Relaxed structures: Sc2CuGa3

In Sc2CuGa3, every Cu atom was replaced by Ni, Ag or Au. Each began in the structure of Sc2CuGa3, and the atoms and the lattice relaxed within its symmetry.

Sc2CuGa3 (P3m1), relaxed in vdW-DF2 (VASP):
{"group": "P3m1", "cell": {"a": 4.346, "c": 6.928}, "sites": [["Cu", "1b", "1/3", "2/3", 0.1903], ["Ga", "1b", "1/3", "2/3", 0.7951], ["Ga", "1c", "2/3", "1/3", 0.2591], ["Ga", "1c", "2/3", "1/3", 0.6763], ["Sc", "1a", 0, 0, 0.0058], ["Sc", "1a", 0, 0, 0.4705]]}

Sc2CuGa3 (P3m1), relaxed in r2SCAN+rVV10 (our DFT code):
{"group": "P3m1", "cell": {"a": 4.204, "c": 6.663}, "sites": [["Cu", "1b", "1/3", "2/3", 0.1886], ["Ga", "1b", "1/3", "2/3", 0.7899], ["Ga", "1c", "2/3", "1/3", 0.2593], ["Ga", "1c", "2/3", "1/3", 0.6836], ["Sc", "1a", 0, 0, 0.003], ["Sc", "1a", 0, 0, 0.4726]]}

Sc2CuGa3 (P3m1), relaxed in HISS (our DFT code):
{"group": "P3m1", "cell": {"a": 4.226, "c": 6.683}, "sites": [["Cu", "1b", "1/3", "2/3", 0.1907], ["Ga", "1b", "1/3", "2/3", 0.7891], ["Ga", "1c", "2/3", "1/3", 0.2602], ["Ga", "1c", "2/3", "1/3", 0.6826], ["Sc", "1a", 0, 0, 0.0027], ["Sc", "1a", 0, 0, 0.4718]]}

Sc2NiGa3 (P3m1), relaxed in PBEsol (our DFT code):
{"group": "P3m1", "cell": {"a": 4.168, "c": 6.592}, "sites": [["Ga", "1b", "1/3", "2/3", 0.7944], ["Ga", "1c", "2/3", "1/3", 0.2491], ["Ga", "1c", "2/3", "1/3", 0.6855], ["Ni", "1b", "1/3", "2/3", 0.1917], ["Sc", "1a", 0, 0, 0.0083], ["Sc", "1a", 0, 0, 0.4681]]}

Sc2NiGa3 (P3m1), relaxed in vdW-DF2 (VASP):
{"group": "P3m1", "cell": {"a": 4.287, "c": 7.026}, "sites": [["Ga", "1b", "1/3", "2/3", 0.8007], ["Ga", "1c", "2/3", "1/3", 0.2524], ["Ga", "1c", "2/3", "1/3", 0.6763], ["Ni", "1b", "1/3", "2/3", 0.1875], ["Sc", "1a", 0, 0, 0.0141], ["Sc", "1a", 0, 0, 0.4661]]}

Sc2NiGa3 (P3m1), relaxed in r2SCAN+rVV10 (our DFT code):
{"group": "P3m1", "cell": {"a": 4.162, "c": 6.708}, "sites": [["Ga", "1b", "1/3", "2/3", 0.7953], ["Ga", "1c", "2/3", "1/3", 0.2516], ["Ga", "1c", "2/3", "1/3", 0.6849], ["Ni", "1b", "1/3", "2/3", 0.1876], ["Sc", "1a", 0, 0, 0.0092], ["Sc", "1a", 0, 0, 0.4684]]}

Sc2NiGa3 (P3m1), relaxed in HISS (our DFT code):
{"group": "P3m1", "cell": {"a": 4.156, "c": 6.804}, "sites": [["Ga", "1b", "1/3", "2/3", 0.7947], ["Ga", "1c", "2/3", "1/3", 0.2521], ["Ga", "1c", "2/3", "1/3", 0.6855], ["Ni", "1b", "1/3", "2/3", 0.1848], ["Sc", "1a", 0, 0, 0.0103], ["Sc", "1a", 0, 0, 0.4696]]}

Sc2AgGa3 (P3m1), relaxed in vdW-DF2 (VASP):
{"group": "P3m1", "cell": {"a": 4.483, "c": 7.001}, "sites": [["Ag", "1b", "1/3", "2/3", 0.1942], ["Ga", "1b", "1/3", "2/3", 0.7882], ["Ga", "1c", "2/3", "1/3", 0.2718], ["Ga", "1c", "2/3", "1/3", 0.6744], ["Sc", "1a", 0, 0, 0.4742], ["Sc", "1a", 0, 0, 0.9943]]}

Sc2AgGa3 (P3m1), relaxed in r2SCAN+rVV10 (our DFT code):
{"group": "P3m1", "cell": {"a": 4.323, "c": 6.728}, "sites": [["Ag", "1b", "1/3", "2/3", 0.1922], ["Ga", "1b", "1/3", "2/3", 0.7821], ["Ga", "1c", "2/3", "1/3", 0.2716], ["Ga", "1c", "2/3", "1/3", 0.6816], ["Sc", "1a", 0, 0, 0.4763], ["Sc", "1a", 0, 0, 0.9934]]}

Sc2AgGa3 (P3m1), relaxed in HISS (our DFT code):
{"group": "P3m1", "cell": {"a": 4.341, "c": 6.754}, "sites": [["Ag", "1b", "1/3", "2/3", 0.193], ["Ga", "1b", "1/3", "2/3", 0.782], ["Ga", "1c", "2/3", "1/3", 0.2716], ["Ga", "1c", "2/3", "1/3", 0.6811], ["Sc", "1a", 0, 0, 0.4754], ["Sc", "1a", 0, 0, 0.9939]]}

Sc2AuGa3 (P3m1), relaxed in vdW-DF2 (VASP):
{"group": "P3m1", "cell": {"a": 4.47, "c": 7.038}, "sites": [["Au", "1b", "1/3", "2/3", 0.1866], ["Ga", "1b", "1/3", "2/3", 0.7846], ["Ga", "1c", "2/3", "1/3", 0.2759], ["Ga", "1c", "2/3", "1/3", 0.6755], ["Sc", "1a", 0, 0, 0.4754], ["Sc", "1a", 0, 0, 0.999]]}

Sc2AuGa3 (P3m1), relaxed in r2SCAN+rVV10 (our DFT code):
{"group": "P3m1", "cell": {"a": 4.311, "c": 6.734}, "sites": [["Au", "1b", "1/3", "2/3", 0.1875], ["Ga", "1b", "1/3", "2/3", 0.7815], ["Ga", "1c", "2/3", "1/3", 0.273], ["Ga", "1c", "2/3", "1/3", 0.682], ["Sc", "1a", 0, 0, 0.4768], ["Sc", "1a", 0, 0, 0.9962]]}

Sc2AuGa3 (P3m1), relaxed in HISS (our DFT code):
{"group": "P3m1", "cell": {"a": 4.322, "c": 6.753}, "sites": [["Au", "1b", "1/3", "2/3", 0.1883], ["Ga", "1b", "1/3", "2/3", 0.7825], ["Ga", "1c", "2/3", "1/3", 0.2724], ["Ga", "1c", "2/3", "1/3", 0.6816], ["Sc", "1a", 0, 0, 0.4753], ["Sc", "1a", 0, 0, 0.9969]]}

Sc2AgGa3 (P3m1), held on the lattice of Sc2CuGa3, relaxed in r2SCAN (our DFT code):
{"group": "P3m1", "cell": {"a": 4.216, "c": 6.697}, "sites": [["Ag", "1b", "1/3", "2/3", 0.191], ["Ga", "1b", "1/3", "2/3", 0.7797], ["Ga", "1c", "2/3", "1/3", 0.2737], ["Ga", "1c", "2/3", "1/3", 0.6837], ["Sc", "1a", 0, 0, 0.4768], ["Sc", "1a", 0, 0, 0.9921]]}

Sc2AgGa3 (P3m1), held on the lattice of Sc2CuGa3, relaxed in PBEsol (our DFT code):
{"group": "P3m1", "cell": {"a": 4.198, "c": 6.591}, "sites": [["Ag", "1b", "1/3", "2/3", 0.1936], ["Ga", "1b", "1/3", "2/3", 0.7781], ["Ga", "1c", "2/3", "1/3", 0.2703], ["Ga", "1c", "2/3", "1/3", 0.6865], ["Sc", "1a", 0, 0, 0.4777], ["Sc", "1a", 0, 0, 0.9908]]}

Sc2AgGa3 (P3m1), held on the lattice of Sc2CuGa3, relaxed in vdW-DF2 (VASP):
{"group": "P3m1", "cell": {"a": 4.346, "c": 6.93}, "sites": [["Ag", "1b", "1/3", "2/3", 0.1922], ["Ga", "1b", "1/3", "2/3", 0.7846], ["Ga", "1c", "2/3", "1/3", 0.2744], ["Ga", "1c", "2/3", "1/3", 0.678], ["Sc", "1a", 0, 0, 0.4753], ["Sc", "1a", 0, 0, 0.9924]]}

Sc2AgGa3 (P3m1), held on the lattice of Sc2CuGa3, relaxed in r2SCAN+rVV10 (our DFT code):
{"group": "P3m1", "cell": {"a": 4.204, "c": 6.663}, "sites": [["Ag", "1b", "1/3", "2/3", 0.1913], ["Ga", "1b", "1/3", "2/3", 0.7792], ["Ga", "1c", "2/3", "1/3", 0.2733], ["Ga", "1c", "2/3", "1/3", 0.6843], ["Sc", "1a", 0, 0, 0.477], ["Sc", "1a", 0, 0, 0.9918]]}

Sc2AgGa3 (P3m1), held on the lattice of Sc2CuGa3, relaxed in HISS (our DFT code):
{"group": "P3m1", "cell": {"a": 4.226, "c": 6.683}, "sites": [["Ag", "1b", "1/3", "2/3", 0.1922], ["Ga", "1b", "1/3", "2/3", 0.7794], ["Ga", "1c", "2/3", "1/3", 0.2731], ["Ga", "1c", "2/3", "1/3", 0.6837], ["Sc", "1a", 0, 0, 0.4762], ["Sc", "1a", 0, 0, 0.9925]]}
